Relaxed crystal structures

WMoO6 (P4mm), relaxed in r2SCAN:
{"group": "P4mm", "cell": {"a": 5.277, "c": 4.035}, "sites": [["Mo", "1a", 0, 0, 0.075], ["W", "1b", 0.5, 0.5, 0.918], ["O", "4d", 0.2496, 0.2496, -0.0057], ["O", "1a", 0, 0, 0.4963], ["O", "1b", 0.5, 0.5, 0.4881]]}

SnWO4 (Cmc21), relaxed in r2SCAN:
{"group": "Cmc2_1", "cell": {"a": 3.831, "b": 14.77, "c": 5.87}, "sites": [["Sn", "4a", 0.5, 0.3247, 0.55], ["W", "4a", 0, 0.4112, 0.0055], ["O", "4a", 0, 0.3124, 0.1899], ["O", "4a", 0, 0.3259, 0.7499], ["O", "4a", 0, 0.4926, 0.2411], ["O", "4a", 0.5, 0.4158, -0.0327]]}

BeW2O7 (R3), relaxed in r2SCAN:
{"group": "R3", "cell": {"a": 5.357, "c": 20.286}, "sites": [["W", "3a", 0, 0, 0], ["Be", "3a", 0, 0, 0.3963], ["O", "3a", 0, 0, 0.4763], ["W", "3a", 0, 0, 0.5632], ["O", "9b", 0.1218, 0.3389, 0.0381], ["O", "9b", 0.3171, 0.2254, -0.0731]]}

WMoO6 (R3m), relaxed in r2SCAN:
{"group": "R3m", "cell": {"a": 5.403, "c": 13.37}, "sites": [["Mo", "3a", 0, 0, 0], ["W", "3a", 0, 0, 0.4996], ["O", "9b", 0.1671, 0.3342, 0.0615], ["O", "9b", 0.1677, 0.3354, 0.5617]]}

W2MoO9 (Cmm2), relaxed in r2SCAN:
{"group": "Cmm2", "cell": {"a": 7.296, "b": 12.518, "c": 4.01}, "sites": [["Mo", "2b", 0, 0.5, 0.075], ["W", "4c", 0.25, 0.25, 0.9104], ["O", "2b", 0, 0.5, 0.4991], ["O", "4c", 0.25, 0.25, 0.4774], ["O", "4e", 0, 0.2125, -0.0263], ["O", "8f", 0.3219, 0.107, -0.0072]]}
